Relaxed structures: P63/mmc SrIn2P2(0001) on P21/m HfSe3(001)

5 cells of SrIn2P2(0001) on 4 of HfSe3(001), with [1-100] along [010]; the film is strained by +4.7% and +4.7% in the plane and −3.0% along its normal. The learned potential PET-MAD placed the film on the substrate, for up to three pairs of terminations. DFT then relaxed up to 6 Å on each side of the interface, with the rest of the substrate held and the rest of the film rigid, and the same atoms of each slab alone.

The interface (24 Hf, 30 In, 30 P, 72 Se and 15 Sr atoms), relaxed in r2SCAN+rVV10:
171
Lattice="-7.4461 0 0 -3.723 -10.7531 0 0 0 64" pbc="T T F"
Se -10.245 -8.61 6.644
Se -6.521 -8.61 6.644
Se -6.514 -5.59 6.623
Se -2.791 -5.59 6.623
Se -6.521 -3.234 6.644
Se -2.799 -3.234 6.644
Se -6.514 -0.213 6.623
Se -2.791 -0.213 6.623
Hf -8.38 -9.793 8.244
Hf -4.657 -9.793 8.244
Hf -8.38 -4.417 8.244
Hf -4.657 -4.417 8.244
Se -8.377 -7.104 9.234
Se -4.654 -7.104 9.234
Se -4.654 -1.727 9.234
Se -0.93 -1.727 9.234
Se -10.239 -9.797 10.214
Se -6.516 -9.797 10.214
Se -6.516 -4.42 10.214
Se -2.793 -4.42 10.214
Hf -6.515 -7.108 11.201
Hf -2.792 -7.108 11.201
Hf -6.515 -1.731 11.201
Hf -2.792 -1.731 11.201
Se -8.377 -8.302 12.799
Se -4.654 -8.302 12.799
Se -8.377 -5.937 12.831
Se -4.654 -5.937 12.831
Se -8.377 -2.925 12.799
Se -4.654 -2.925 12.799
Se -4.654 -0.561 12.831
Se -0.931 -0.561 12.831
Se -10.238 -9.74 16.041
Se -6.515 -9.74 16.041
Se -6.515 -4.363 16.041
Se -2.792 -4.363 16.041
Se -6.515 -7.375 16.073
Se -2.792 -7.375 16.073
Se -6.515 -1.999 16.073
Se -2.792 -1.999 16.073
Hf -8.377 -8.569 17.671
Hf -4.654 -8.569 17.671
Hf -8.377 -3.192 17.671
Hf -4.654 -3.192 17.671
Se -8.377 -5.878 18.65
Se -4.654 -5.878 18.65
Se -4.654 -0.501 18.65
Se -0.931 -0.501 18.65
Se -10.238 -8.568 19.637
Se -6.515 -8.568 19.637
Se -6.515 -3.192 19.637
Se -2.792 -3.192 19.637
Hf -6.515 -5.877 20.616
Hf -2.792 -5.877 20.616
Hf -6.515 -0.5 20.616
Hf -2.792 -0.5 20.616
Se -8.377 -10.083 22.246
Se -4.654 -10.083 22.246
Se -8.377 -7.071 22.214
Se -4.654 -7.071 22.214
Se -8.377 -4.706 22.246
Se -4.654 -4.706 22.246
Se -4.654 -1.694 22.214
Se -0.931 -1.694 22.214
Se -10.238 -8.509 25.456
Se -6.515 -8.509 25.456
Se -6.515 -6.144 25.489
Se -2.792 -6.144 25.489
Se -6.515 -3.132 25.456
Se -2.792 -3.132 25.456
Se -6.515 -0.768 25.489
Se -2.792 -0.768 25.489
Hf -8.377 -7.338 27.086
Hf -4.654 -7.338 27.086
Hf -4.654 -1.961 27.086
Hf -0.931 -1.961 27.086
Se -8.387 -10.014 28.11
Se -4.662 -10.033 28.11
Se -4.659 -4.657 28.109
Se -8.377 -4.639 28.108
Se -6.515 -7.334 29.041
Se -2.792 -7.341 29.043
Se -6.517 -1.96 29.056
Se -2.785 -1.961 29.063
Hf -10.264 -9.999 30.074
Hf -6.521 -10.003 30.076
Hf -6.537 -4.671 30.074
Hf -2.795 -4.665 30.075
Se -4.648 -6.093 31.547
Se -4.692 -8.674 31.602
Se -8.376 -8.576 31.553
Se -8.408 -5.996 31.601
Se -4.654 -3.398 31.609
Se -8.368 -3.298 31.611
Se -0.93 -0.617 31.612
Se -4.663 -0.519 31.608
In -4.389 -1.959 34.015
In -4.375 -10.537 34.115
In -8.098 -4.129 34.114
In -8.041 -8.44 34.174
In -4.316 -6.231 34.168
P -6.823 -10.534 35.142
P -3.091 -8.429 35.11
P -6.818 -6.244 35.106
P -3.099 -4.139 35.143
P -6.853 -1.958 35.131
Sr -1.865 -1.96 37.041
Sr -9.301 -10.577 37.059
Sr -5.567 -8.407 37.075
Sr -9.291 -6.265 37.075
Sr -5.578 -4.097 37.055
P -4.335 -10.563 38.924
P -8.058 -8.413 38.924
P -4.335 -6.262 38.924
P -8.058 -4.112 38.924
P -4.335 -1.961 38.924
In -6.818 -10.564 39.984
In -3.095 -8.413 39.984
In -6.818 -6.263 39.984
In -3.095 -4.112 39.984
In -6.818 -1.962 39.984
In -6.822 -10.559 42.764
In -3.099 -8.408 42.764
In -6.822 -6.258 42.764
In -3.099 -4.107 42.764
In -6.822 -1.956 42.764
P -4.34 -10.557 43.824
P -8.064 -8.407 43.824
P -4.34 -6.256 43.824
P -8.064 -4.106 43.824
P -4.34 -1.955 43.824
Sr -9.304 -10.555 45.709
Sr -5.581 -8.404 45.709
Sr -9.304 -6.254 45.709
Sr -5.581 -4.103 45.709
Sr -1.858 -1.952 45.709
P -6.822 -10.556 47.596
P -3.099 -8.406 47.596
P -6.822 -6.255 47.596
P -3.099 -4.104 47.596
P -6.822 -1.954 47.596
In -4.34 -10.556 48.656
In -8.063 -8.405 48.656
In -4.34 -6.255 48.656
In -8.063 -4.104 48.656
In -4.34 -1.954 48.656
In -4.336 -10.562 51.437
In -8.059 -8.412 51.437
In -4.336 -6.261 51.437
In -8.059 -4.11 51.437
In -4.336 -1.96 51.437
P -6.816 -10.565 52.498
P -3.093 -8.414 52.498
P -6.816 -6.263 52.498
P -3.093 -4.113 52.498
P -6.816 -1.962 52.498
Sr -9.295 -10.564 54.398
Sr -5.572 -8.413 54.398
Sr -9.295 -6.263 54.398
Sr -5.572 -4.112 54.398
Sr -1.849 -1.962 54.398
P -4.333 -10.564 56.267
P -8.056 -8.413 56.267
P -4.333 -6.262 56.267
P -8.056 -4.112 56.267
P -4.333 -1.961 56.267
In -6.817 -10.572 57.41
In -3.094 -8.421 57.41
In -6.817 -6.271 57.41
In -3.094 -4.12 57.41
In -6.817 -1.969 57.41

The strained slab of P63/mmc SrIn2P2(0001) alone (30 In, 30 P and 15 Sr atoms), relaxed in r2SCAN+rVV10:
75
Lattice="-7.4461 0 0 -3.723 -10.7531 0 0 0 38.4" pbc="T T F"
In -7.934 -8.455 7.143
In -4.302 -1.917 7.19
In -8.046 -4.085 7.723
In -4.417 -10.56 8.3
In -4.351 -6.272 8.277
P -3.082 -8.426 8.73
P -6.803 -6.214 8.814
P -3.074 -4.17 8.811
P -6.845 -1.917 8.809
P -6.831 -10.562 8.86
Sr -9.233 -10.554 10.687
Sr -9.238 -6.286 10.729
Sr -5.6 -4.025 10.72
Sr -1.92 -2.007 10.722
Sr -5.647 -8.412 10.781
P -4.345 -10.558 12.626
P -8.068 -8.408 12.626
P -4.345 -6.257 12.626
P -8.068 -4.106 12.626
P -4.345 -1.956 12.626
In -6.829 -10.559 13.686
In -3.106 -8.408 13.686
In -6.829 -6.258 13.686
In -3.106 -4.107 13.686
In -6.829 -1.956 13.686
In -6.833 -10.554 16.466
In -3.11 -8.403 16.466
In -6.833 -6.253 16.466
In -3.11 -4.102 16.466
In -6.833 -1.951 16.466
P -4.351 -10.552 17.526
P -8.074 -8.402 17.526
P -4.351 -6.251 17.526
P -8.074 -4.1 17.526
P -4.351 -1.95 17.526
Sr -9.314 -10.55 19.411
Sr -5.591 -8.399 19.411
Sr -9.314 -6.248 19.411
Sr -5.591 -4.098 19.411
Sr -1.868 -1.947 19.411
P -6.833 -10.551 21.298
P -3.11 -8.401 21.298
P -6.833 -6.25 21.298
P -3.11 -4.099 21.298
P -6.833 -1.949 21.298
In -4.35 -10.551 22.358
In -8.073 -8.4 22.358
In -4.35 -6.25 22.358
In -8.073 -4.099 22.358
In -4.35 -1.948 22.358
In -4.346 -10.557 25.139
In -8.069 -8.406 25.139
In -4.346 -6.256 25.139
In -8.069 -4.105 25.139
In -4.346 -1.955 25.139
P -6.826 -10.559 26.2
P -3.103 -8.409 26.2
P -6.826 -6.258 26.2
P -3.103 -4.107 26.2
P -6.826 -1.957 26.2
Sr -9.306 -10.559 28.1
Sr -5.583 -8.408 28.1
Sr -9.306 -6.258 28.1
Sr -5.583 -4.107 28.1
Sr -1.86 -1.956 28.1
P -4.344 -10.559 29.969
P -8.067 -8.408 29.969
P -4.344 -6.257 29.969
P -8.067 -4.107 29.969
P -4.344 -1.956 29.969
In -6.827 -10.567 31.112
In -3.104 -8.416 31.112
In -6.827 -6.265 31.112
In -3.104 -4.115 31.112
In -6.827 -1.964 31.112
